Relaxed structures from a DFT study of Mo(C2H5)F2 adsorbed on Mo(110)

They can include metastable forms and reference structures, such as a clean host or a free molecule. Learned potentials proposed many of the starting structures, and made any amorphous part.

A slab (C2F2H5Mo65), relaxed in rev-vdW-DF2 with the first 32 atoms held:
74
Lattice="10.9074 0 0 -3.6358 10.2836 0 0 0 25" pbc="T T F"
Mo 0 0 6
Mo 2.727 0 6
Mo 5.454 0 6
Mo 8.181 0 6
Mo -0.909 2.571 6
Mo 1.818 2.571 6
Mo 4.545 2.571 6
Mo 7.272 2.571 6
Mo -1.818 5.142 6
Mo 0.909 5.142 6
Mo 3.636 5.142 6
Mo 6.363 5.142 6
Mo -2.727 7.713 6
Mo 0 7.713 6
Mo 2.727 7.713 6
Mo 5.454 7.713 6
Mo 0.909 1.285 8.226
Mo 3.636 1.285 8.226
Mo 6.363 1.285 8.226
Mo 9.089 1.285 8.226
Mo 0 3.856 8.226
Mo 2.727 3.856 8.226
Mo 5.454 3.856 8.226
Mo 8.181 3.856 8.226
Mo -0.909 6.427 8.226
Mo 1.818 6.427 8.226
Mo 4.545 6.427 8.226
Mo 7.272 6.427 8.226
Mo -1.818 8.998 8.226
Mo 0.909 8.998 8.226
Mo 3.636 8.998 8.226
Mo 6.363 8.998 8.226
Mo 3.612 5.111 10.424
Mo 0.003 0.01 10.463
Mo -0.909 2.58 10.456
Mo 1.81 2.561 10.469
Mo 4.553 2.567 10.467
Mo 7.273 2.565 10.454
Mo 0.904 5.145 10.459
Mo 6.353 5.142 10.464
Mo 9.075 5.157 10.469
Mo 0 7.711 10.459
Mo 2.729 7.697 10.463
Mo 5.469 7.717 10.456
Mo 8.16 7.728 10.479
Mo -0.904 10.279 10.47
Mo 1.825 10.279 10.466
Mo 4.559 10.275 10.472
Mo 0.927 1.308 12.592
Mo 3.645 1.286 12.602
Mo 6.378 1.274 12.61
Mo 9.076 1.34 12.593
Mo 5.448 3.834 12.597
Mo 8.187 3.847 12.58
Mo 0.004 3.866 12.602
Mo 2.73 3.873 12.583
Mo -0.902 6.437 12.584
Mo 1.812 6.441 12.607
Mo 4.545 6.414 12.612
Mo -1.789 9.014 12.586
Mo 0.944 8.995 12.607
Mo 3.666 9.009 12.627
Mo 7.248 6.436 12.738
Mo 6.374 9.061 12.709
H 7.838 5.764 14.493
Mo 5.27 7.421 14.744
F 6.447 9.091 14.834
C 7.148 6.429 15.172
H -2.283 7.997 15.543
H 6.639 5.611 15.725
F 3.949 6.789 15.922
C 8.091 7.205 16.089
H -2.063 6.528 16.525
H 7.548 7.679 16.92

A slab (C2F2H5Mo65), relaxed in rev-vdW-DF2 with the first 32 atoms held:
74
Lattice="10.9074 0 0 -3.6358 10.2836 0 0 0 25" pbc="T T F"
Mo 0 0 6
Mo 2.727 0 6
Mo 5.454 0 6
Mo 8.181 0 6
Mo -0.909 2.571 6
Mo 1.818 2.571 6
Mo 4.545 2.571 6
Mo 7.272 2.571 6
Mo -1.818 5.142 6
Mo 0.909 5.142 6
Mo 3.636 5.142 6
Mo 6.363 5.142 6
Mo -2.727 7.713 6
Mo 0 7.713 6
Mo 2.727 7.713 6
Mo 5.454 7.713 6
Mo 0.909 1.285 8.226
Mo 3.636 1.285 8.226
Mo 6.363 1.285 8.226
Mo 9.089 1.285 8.226
Mo 0 3.856 8.226
Mo 2.727 3.856 8.226
Mo 5.454 3.856 8.226
Mo 8.181 3.856 8.226
Mo -0.909 6.427 8.226
Mo 1.818 6.427 8.226
Mo 4.545 6.427 8.226
Mo 7.272 6.427 8.226
Mo -1.818 8.998 8.226
Mo 0.909 8.998 8.226
Mo 3.636 8.998 8.226
Mo 6.363 8.998 8.226
Mo 2.743 0.025 10.443
Mo 6.342 5.111 10.431
Mo 0.009 0 10.462
Mo -0.909 2.572 10.46
Mo 1.815 2.574 10.464
Mo 4.544 2.568 10.469
Mo 7.279 2.564 10.464
Mo 3.631 5.145 10.462
Mo 9.074 5.147 10.469
Mo 0.893 5.155 10.474
Mo -2.727 7.714 10.459
Mo -0.006 7.723 10.464
Mo 2.728 7.714 10.459
Mo 5.462 7.7 10.467
Mo 1.823 10.279 10.464
Mo 4.562 10.273 10.474
Mo 0.906 1.32 12.604
Mo 3.637 1.285 12.589
Mo 6.364 1.286 12.607
Mo 9.096 1.292 12.594
Mo 8.19 3.824 12.607
Mo 0.002 3.853 12.588
Mo 2.726 3.858 12.605
Mo 5.454 3.856 12.582
Mo 1.824 6.431 12.582
Mo 4.512 6.423 12.606
Mo 7.247 6.38 12.629
Mo -1.794 9.037 12.611
Mo 0.938 9.003 12.602
Mo 3.633 8.997 12.592
Mo 6.378 9.012 12.74
Mo -0.936 6.467 12.778
H -0.164 5.985 14.519
Mo 8.082 7.644 14.578
F 6.448 8.987 14.815
C -0.964 6.586 15.128
H 0.328 8.331 15.438
H -1.408 5.773 15.727
C -0.157 7.531 16.023
F 7.656 7.287 16.424
H 0.633 6.986 16.569
H -0.806 8.004 16.776

A slab (C2F2H5Mo65), relaxed in rev-vdW-DF2 with the first 32 atoms held:
74
Lattice="10.9074 0 0 -3.6358 10.2836 0 0 0 25" pbc="T T F"
Mo 0 0 6
Mo 2.727 0 6
Mo 5.454 0 6
Mo 8.181 0 6
Mo -0.909 2.571 6
Mo 1.818 2.571 6
Mo 4.545 2.571 6
Mo 7.272 2.571 6
Mo -1.818 5.142 6
Mo 0.909 5.142 6
Mo 3.636 5.142 6
Mo 6.363 5.142 6
Mo -2.727 7.713 6
Mo 0 7.713 6
Mo 2.727 7.713 6
Mo 5.454 7.713 6
Mo 0.909 1.285 8.226
Mo 3.636 1.285 8.226
Mo 6.363 1.285 8.226
Mo 9.089 1.285 8.226
Mo 0 3.856 8.226
Mo 2.727 3.856 8.226
Mo 5.454 3.856 8.226
Mo 8.181 3.856 8.226
Mo -0.909 6.427 8.226
Mo 1.818 6.427 8.226
Mo 4.545 6.427 8.226
Mo 7.272 6.427 8.226
Mo -1.818 8.998 8.226
Mo 0.909 8.998 8.226
Mo 3.636 8.998 8.226
Mo 6.363 8.998 8.226
Mo 4.538 2.53 10.417
Mo 1.814 2.572 10.443
Mo 3.622 5.155 10.447
Mo 8.161 0.001 10.48
Mo 7.255 2.562 10.492
Mo 9.993 2.574 10.465
Mo 0.913 5.146 10.452
Mo -1.815 5.161 10.457
Mo 6.407 5.162 10.451
Mo -2.725 7.719 10.456
Mo 0.001 7.719 10.47
Mo 2.726 7.718 10.46
Mo 5.467 7.705 10.486
Mo -0.914 10.271 10.46
Mo 1.822 10.276 10.462
Mo 7.262 10.278 10.465
Mo 5.356 3.891 12.538
Mo 0.944 1.242 12.593
Mo 3.621 1.29 12.556
Mo 0.083 3.847 12.62
Mo 2.682 3.868 12.607
Mo -0.937 6.444 12.563
Mo 1.826 6.445 12.61
Mo 4.479 6.447 12.597
Mo -1.829 8.988 12.612
Mo 0.925 8.995 12.598
Mo 3.622 9.034 12.62
Mo 6.379 8.977 12.606
Mo 9.182 1.287 12.651
Mo 8.276 3.779 12.719
Mo 6.369 1.304 12.763
Mo 7.258 6.383 12.763
Mo 6.628 3.959 14.501
H 9.358 1.686 14.643
C 9.101 2.813 14.65
H 0.316 3.603 14.729
F 6.275 1.931 14.85
F 6.933 5.946 14.904
C -0.631 3.516 15.337
H 8.3 2.748 15.43
H -0.906 4.531 15.654
H -0.272 2.952 16.218

A slab (C2F2H5Mo65), relaxed in rev-vdW-DF2 with the first 32 atoms held:
74
Lattice="10.9074 0 0 -3.6358 10.2836 0 0 0 25" pbc="T T F"
Mo 0 0 6
Mo 2.727 0 6
Mo 5.454 0 6
Mo 8.181 0 6
Mo -0.909 2.571 6
Mo 1.818 2.571 6
Mo 4.545 2.571 6
Mo 7.272 2.571 6
Mo -1.818 5.142 6
Mo 0.909 5.142 6
Mo 3.636 5.142 6
Mo 6.363 5.142 6
Mo -2.727 7.713 6
Mo 0 7.713 6
Mo 2.727 7.713 6
Mo 5.454 7.713 6
Mo 0.909 1.285 8.226
Mo 3.636 1.285 8.226
Mo 6.363 1.285 8.226
Mo 9.089 1.285 8.226
Mo 0 3.856 8.226
Mo 2.727 3.856 8.226
Mo 5.454 3.856 8.226
Mo 8.181 3.856 8.226
Mo -0.909 6.427 8.226
Mo 1.818 6.427 8.226
Mo 4.545 6.427 8.226
Mo 7.272 6.427 8.226
Mo -1.818 8.998 8.226
Mo 0.909 8.998 8.226
Mo 3.636 8.998 8.226
Mo 6.363 8.998 8.226
Mo 4.559 2.588 10.444
Mo 0.915 5.136 10.446
Mo 2.723 0.004 10.491
Mo 5.436 0.013 10.488
Mo -0.908 2.567 10.452
Mo 1.841 2.57 10.46
Mo 7.281 2.568 10.461
Mo -1.815 5.136 10.465
Mo 6.363 5.144 10.47
Mo 3.631 5.151 10.456
Mo -0.005 7.714 10.481
Mo 2.72 7.717 10.451
Mo 5.449 7.714 10.463
Mo 8.177 7.696 10.453
Mo 4.544 10.282 10.457
Mo 7.274 10.264 10.461
Mo 0.886 1.308 12.625
Mo 6.411 1.266 12.6
Mo 9.083 1.279 12.607
Mo 8.176 3.849 12.603
Mo -0.004 3.854 12.602
Mo 2.709 3.896 12.608
Mo 5.471 3.884 12.56
Mo -0.917 6.354 12.568
Mo 1.823 6.404 12.608
Mo 4.537 6.44 12.6
Mo 7.27 6.425 12.592
Mo 0.945 8.906 12.636
Mo 3.597 8.986 12.604
Mo 6.375 9.009 12.613
Mo 3.614 1.376 12.731
Mo -1.871 9.016 12.686
H 4.983 1.545 14.29
F -0.519 8.771 14.482
Mo 2.276 0.425 14.673
C 4.34 0.944 15.066
H 4.928 0.03 15.265
F 1.202 1.417 15.869
H 3.819 2.835 16.045
C 4.324 1.887 16.28
H 5.351 2.115 16.612
H 3.795 1.425 17.128
